Relaxed structures: Im-3m Ta(110) on P63/mmc PtSn(10-10)

6 cells of Ta(110) on 2 of PtSn(10-10), with [1-1-1] along [0001]; the film is strained by +2.3% and −4.2% in the plane and +1.0% along its normal. The learned potential PET-MAD placed the film on the substrate, for up to three pairs of terminations. DFT then relaxed up to 6 Å on each side of the interface, with the rest of the substrate held and the rest of the film rigid, and the same atoms of each slab alone.

The interface (Pt16Sn16Ta30), relaxed in r2SCAN+rVV10:
62
Lattice="0 5.4663 0 -8.2561 0 0 0 0 38.4" pbc="T T F"
Sn -4.129 1.37 7.308
Sn -0.001 1.37 7.308
Pt -6.196 2.757 8.364
Pt -2.067 2.757 8.364
Pt -6.196 5.452 8.368
Pt -2.068 5.452 8.368
Sn -4.129 4.101 9.501
Sn -0.001 4.101 9.501
Sn -6.19 1.369 10.7
Sn -2.062 1.369 10.7
Pt -4.129 2.734 11.881
Pt -0.001 2.734 11.881
Pt -4.13 5.465 11.879
Pt -0.002 5.465 11.879
Sn -6.192 4.1 13.054
Sn -2.064 4.1 13.054
Sn -4.128 1.367 14.246
Sn 0 1.367 14.246
Pt -6.331 2.774 15.406
Pt -1.916 2.783 15.4
Pt -6.15 0.071 15.459
Pt -2.107 0.075 15.465
Sn -4.128 3.778 16.399
Sn -8.251 4.338 16.688
Pt -4.129 0.458 17.728
Sn -6.439 1.897 17.977
Sn -1.836 1.886 17.956
Pt -8.199 3.605 19.42
Pt -4.135 2.572 19.49
Sn -2.495 4.731 19.502
Sn -5.745 4.794 19.497
Pt -0.084 0.868 19.773
Ta -6.901 2.098 21.724
Ta -1.438 2.85 21.734
Ta -4.206 1.14 21.784
Ta -4.195 3.882 21.884
Ta -1.504 0.15 21.977
Ta -7.012 4.831 21.95
Ta -2.832 2.06 24.124
Ta -5.598 2.953 24.143
Ta -5.575 0.229 24.191
Ta -0.056 1.134 24.15
Ta -0.1 3.851 24.173
Ta -2.846 4.784 24.219
Ta -1.46 0.223 26.523
Ta -4.212 1.134 26.523
Ta -6.964 2.045 26.523
Ta -1.46 2.957 26.523
Ta -4.212 3.868 26.523
Ta -6.964 4.779 26.523
Ta -5.59 0.225 28.901
Ta -0.086 1.136 28.901
Ta -2.837 2.047 28.901
Ta -5.59 2.958 28.901
Ta -0.086 3.869 28.901
Ta -2.837 4.78 28.901
Ta -1.464 0.223 31.13
Ta -4.216 1.134 31.13
Ta -6.968 2.045 31.13
Ta -1.464 2.956 31.13
Ta -4.216 3.867 31.13
Ta -6.968 4.778 31.13

The strained slab of Im-3m Ta(110) alone (Ta30), relaxed in r2SCAN+rVV10:
30
Lattice="0 5.4663 0 -8.2561 0 0 0 0 22.4" pbc="T T F"
Ta -1.462 0.197 6.597
Ta -4.214 1.108 6.597
Ta -6.965 2.02 6.597
Ta -1.459 2.931 6.597
Ta -4.211 3.842 6.597
Ta -6.964 4.753 6.597
Ta -5.589 0.197 8.851
Ta -0.085 1.108 8.851
Ta -2.837 2.019 8.851
Ta -5.589 2.931 8.851
Ta -0.085 3.842 8.851
Ta -2.837 4.753 8.851
Ta -1.461 0.197 11.201
Ta -4.213 1.108 11.201
Ta -6.965 2.019 11.201
Ta -1.461 2.93 11.201
Ta -4.213 3.841 11.201
Ta -6.965 4.753 11.201
Ta -5.59 0.199 13.58
Ta -0.086 1.11 13.58
Ta -2.838 2.021 13.58
Ta -5.59 2.932 13.58
Ta -0.086 3.843 13.58
Ta -2.838 4.754 13.58
Ta -1.465 0.197 15.809
Ta -4.217 1.108 15.809
Ta -6.969 2.019 15.809
Ta -1.465 2.93 15.809
Ta -4.217 3.841 15.809
Ta -6.969 4.752 15.809
